Relaxed structures: I4/mmm In(110) on Pna21 ZnGeN2(010)

5 cells of In(110) on 2 of ZnGeN2(010), with [1-1-3] along [101]; the film is strained by +3.3% and −1.1% in the plane and −1.8% along its normal. The learned potential PET-MAD placed the film on the substrate, for up to three pairs of terminations. DFT then relaxed up to 6 Å on each side of the interface, with the rest of the substrate held and the rest of the film rigid, and the same atoms of each slab alone.

The interface (Ge24In25N48Zn24), relaxed in r2SCAN+rVV10:
121
Lattice="5.1819 5.4392 0 -5.1819 5.4392 0 0 0 43.2" pbc="T T F"
N 0.705 3.039 6.918
N 0.705 8.478 6.918
Zn -0.115 4.74 7.237
N -2.021 4.91 7.171
N 3.161 4.91 7.171
Zn -0.115 10.179 7.237
Ge -2.808 3.295 7.327
Ge 2.374 3.295 7.327
N -2.013 2.18 8.542
N -2.013 7.619 8.542
Zn -0.003 2.222 8.598
Ge -2.602 5.865 8.648
Ge 2.58 5.865 8.648
Zn -0.003 7.662 8.598
N -4.459 5.786 8.753
N 0.723 5.786 8.753
N -1.867 5.092 10.176
N 3.314 5.092 10.176
Zn -2.597 3.19 10.305
Zn 2.585 3.19 10.305
Ge -0.005 5.018 10.283
Ge -0.005 10.457 10.283
N 0.551 3.241 10.357
N 0.551 8.68 10.357
N -4.621 5.97 11.775
N 0.561 5.97 11.775
Ge 0 2.301 11.872
Zn -2.587 5.892 11.879
Zn 2.595 5.892 11.879
Ge 0 7.741 11.872
N -1.86 2.36 11.967
N -1.86 7.799 11.967
N 0.731 3.08 13.385
N 0.731 8.519 13.385
Ge -2.591 3.138 13.48
Ge 2.591 3.138 13.48
Zn 0.004 4.986 13.473
Zn 0.004 10.426 13.473
N -2.03 4.909 13.576
N 3.152 4.909 13.576
N -2.03 2.189 14.985
N -2.03 7.629 14.985
Zn 0.004 2.267 15.089
Ge -2.591 5.858 15.082
Ge 2.591 5.858 15.082
Zn 0.004 7.706 15.089
N -4.451 5.799 15.177
N 0.73 5.799 15.177
N -1.86 5.079 16.595
N 3.321 5.079 16.595
Zn -2.587 3.172 16.683
Zn 2.595 3.172 16.683
Ge 0 5.021 16.69
Ge 0 10.46 16.69
N 0.561 3.25 16.786
N 0.561 8.689 16.786
N -4.621 5.97 18.195
N 0.561 5.97 18.195
Ge 0 2.301 18.291
Zn -2.587 5.892 18.299
Zn 2.595 5.892 18.299
Ge 0 7.741 18.291
N -1.86 2.36 18.387
N -1.86 7.799 18.387
N 0.731 3.08 19.805
N 0.731 8.519 19.805
Ge -2.592 3.131 19.898
Ge 2.588 3.134 19.897
Zn 0.008 4.98 19.89
Zn 0.004 10.421 19.882
N -2.025 4.9 19.98
N 3.154 4.904 19.992
N -2.029 2.188 21.402
N -2.032 7.627 21.399
Zn 0.003 2.279 21.523
Ge -2.588 5.857 21.465
Ge 2.59 5.859 21.483
Zn -0.001 7.693 21.504
N -4.448 5.811 21.575
N 0.735 5.796 21.596
N -1.842 5.055 22.97
N 3.322 5.08 23.006
Zn -2.581 3.168 23.126
Zn 2.595 3.184 23.118
Ge 0.015 5.027 23.118
Ge 0 10.44 23.065
N 0.574 3.261 23.218
N 0.557 8.68 23.174
Zn -2.625 6.02 24.478
N -4.594 5.92 24.575
N 0.564 6.036 24.62
Zn 2.561 6.053 24.581
Ge 0.059 2.321 24.793
N -1.796 2.366 24.78
N -1.894 7.777 24.797
Ge -0.04 7.868 24.787
In 0.313 10.122 26.462
In 2.144 2.78 26.612
In -2.375 3.129 26.726
In 0.098 5.169 26.675
In 2.953 5.644 27.671
In -2.431 5.794 28.397
In 0.485 6.86 29.433
In -1.291 2.796 29.616
In 1.932 3.528 29.625
In 0.053 10.254 29.61
In 0.973 1.621 31.951
In -3.173 3.797 31.951
In -0.064 4.885 31.951
In 3.046 5.972 31.951
In -1.1 8.148 31.951
In -1.099 2.702 34.24
In 2.01 3.79 34.24
In -2.135 5.965 34.24
In 0.974 7.053 34.24
In -0.062 10.317 34.24
In 0.975 1.62 36.553
In -3.171 3.796 36.553
In -0.061 4.884 36.553
In 3.048 5.971 36.553
In -1.098 8.147 36.553

The strained slab of I4/mmm In(110) alone (In25), relaxed in r2SCAN+rVV10:
25
Lattice="5.1819 5.4392 0 -5.1819 5.4392 0 0 0 22.4" pbc="T T F"
In 0.99 1.519 6.404
In -3.156 3.694 6.404
In -0.047 4.782 6.404
In 3.062 5.87 6.404
In -1.083 8.046 6.404
In -1.084 2.606 8.815
In 2.026 3.694 8.815
In -2.12 5.869 8.815
In 0.989 6.957 8.815
In -0.047 10.221 8.815
In 0.989 1.52 11.2
In -3.156 3.696 11.2
In -0.047 4.783 11.2
In 3.062 5.871 11.2
In -1.084 8.047 11.2
In -1.082 2.601 13.489
In 2.027 3.689 13.489
In -2.119 5.864 13.489
In 0.99 6.952 13.489
In -0.046 10.216 13.489
In 0.991 1.519 15.802
In -3.154 3.695 15.802
In -0.045 4.782 15.802
In 3.064 5.87 15.802
In -1.082 8.046 15.802

The interface (Ge24In25N48Zn24), relaxed in r2SCAN+rVV10:
121
Lattice="5.1819 5.4392 0 -5.1819 5.4392 0 0 0 43.2" pbc="T T F"
N -2.019 2.27 6.933
N -2.019 7.709 6.933
Zn -0.15 2.155 7.239
N -4.432 5.844 7.216
N 0.75 5.844 7.216
Zn -0.15 7.594 7.239
Ge -2.684 6.152 7.38
Ge 2.498 6.152 7.38
Zn -2.603 3.211 8.629
Zn 2.579 3.211 8.629
N -1.85 5.062 8.587
N 3.332 5.062 8.587
Ge 0.012 5.018 8.684
Ge 0.012 10.457 8.684
N 0.553 3.254 8.79
N 0.553 8.693 8.79
N -4.629 5.97 10.209
N 0.553 5.97 10.209
Ge -0.008 2.307 10.308
Zn -2.593 5.901 10.348
Zn 2.589 5.901 10.348
Ge -0.008 7.746 10.308
N -1.869 2.367 10.387
N -1.868 7.806 10.387
N 0.731 3.08 11.813
N 0.731 8.519 11.813
Ge -2.591 3.138 11.908
Ge 2.591 3.138 11.908
Zn 0.004 4.986 11.901
Zn 0.004 10.426 11.901
N -2.03 4.909 12.005
N 3.152 4.909 12.005
N -2.03 2.189 13.413
N -2.03 7.629 13.413
Zn 0.004 2.267 13.517
Ge -2.591 5.858 13.51
Ge 2.591 5.858 13.51
Zn 0.004 7.706 13.517
N -4.451 5.799 13.605
N 0.73 5.799 13.605
N -1.86 5.079 15.023
N 3.321 5.079 15.023
Zn -2.587 3.172 15.111
Zn 2.595 3.172 15.111
Ge 0 5.021 15.118
Ge 0 10.46 15.118
N 0.561 3.25 15.215
N 0.561 8.689 15.215
N -4.621 5.97 16.623
N 0.561 5.97 16.623
Ge 0 2.301 16.72
Zn -2.587 5.892 16.727
Zn 2.595 5.892 16.727
Ge 0 7.741 16.72
N -1.86 2.36 16.815
N -1.86 7.799 16.815
N 0.731 3.08 18.233
N 0.731 8.519 18.233
Ge -2.591 3.138 18.328
Ge 2.591 3.138 18.328
Zn 0.004 4.986 18.32
Zn 0.004 10.426 18.32
N -2.03 4.909 18.424
N 3.152 4.909 18.424
N -2.03 2.189 19.833
N -2.03 7.629 19.833
Zn 0.001 2.265 19.93
Ge -2.59 5.859 19.924
Ge 2.594 5.859 19.924
Zn -0.001 7.702 19.922
N -4.449 5.804 20.025
N 0.734 5.799 20.019
N -1.861 5.068 21.427
N 3.323 5.07 21.426
Zn -2.59 3.168 21.539
Zn 2.59 3.17 21.542
Ge -0.006 5.012 21.514
Ge -0.004 10.457 21.524
N 0.557 3.244 21.636
N 0.558 8.689 21.613
N -4.619 5.966 23.046
N 0.571 5.978 23.015
Ge -0.016 2.29 23.134
Zn -2.593 5.87 23.147
Zn 2.594 5.859 23.143
Ge -0.021 7.737 23.102
N -1.869 2.325 23.222
N -1.873 7.771 23.222
Zn -0.066 4.935 24.577
N 0.734 8.551 24.592
Zn -0.091 10.38 24.645
N 0.717 3.094 24.653
Ge -2.551 3.097 24.799
Ge 2.622 3.064 24.832
N -2.016 4.88 24.794
N 3.124 4.863 24.803
In 2.613 6.097 26.519
In -2.415 6.091 26.574
In 0.022 7.82 26.599
In -0.13 2.633 26.73
In 0.198 10.575 27.715
In 0.191 5.221 28.342
In -2.525 4.002 29.405
In 1.242 1.941 29.554
In 3.045 6.043 29.592
In -0.782 8.122 29.637
In -0.918 2.75 31.916
In 2.191 3.838 31.916
In -1.955 6.013 31.916
In 1.155 7.101 31.916
In 0.118 10.365 31.916
In 1.156 1.655 34.206
In -2.99 3.831 34.206
In 0.119 4.918 34.206
In 3.229 6.006 34.206
In -0.917 8.182 34.206
In -0.916 2.749 36.519
In 2.193 3.837 36.519
In -1.952 6.013 36.519
In 1.157 7.1 36.519
In 0.12 10.364 36.519
